Relaxed crystal structures

LaBiS3 (P21/m), relaxed in HSE06+D3:
{"group": "P2_1/m", "cell": {"a": 10.891, "b": 4.015, "c": 10.79, "beta": 88.39}, "sites": [["La", "2e", 0.308, 0.25, 1.0071], ["La", "2e", 0.5003, 0.25, 0.3235], ["Bi", "2e", 0.824, 0.25, 0.5416], ["Bi", "2e", -0.0272, 0.25, 0.1835], ["S", "2e", 0.5454, 0.25, 0.8667], ["S", "2e", 0.7266, 0.25, 0.1817], ["S", "2e", 0.3713, 0.25, 0.5547], ["S", "2e", 0.0511, 0.25, 0.6247], ["S", "2e", 0.224, 0.25, 0.2922], ["S", "2e", 0.8905, 0.25, 0.9392]]}

LaBiS3 (Pnma), relaxed in HSE06+D3:
{"group": "Pnma", "cell": {"a": 7.454, "b": 4.063, "c": 15.921}, "sites": [["Bi", "4c", 0.2115, 0.25, 0.1943], ["La", "4c", 0.7556, 0.25, 0.5478], ["S", "4c", 0.0052, 0.25, 0.3968], ["S", "4c", 0.1363, 0.25, 0.7783], ["S", "4c", 0.8686, 0.25, 0.9363]]}
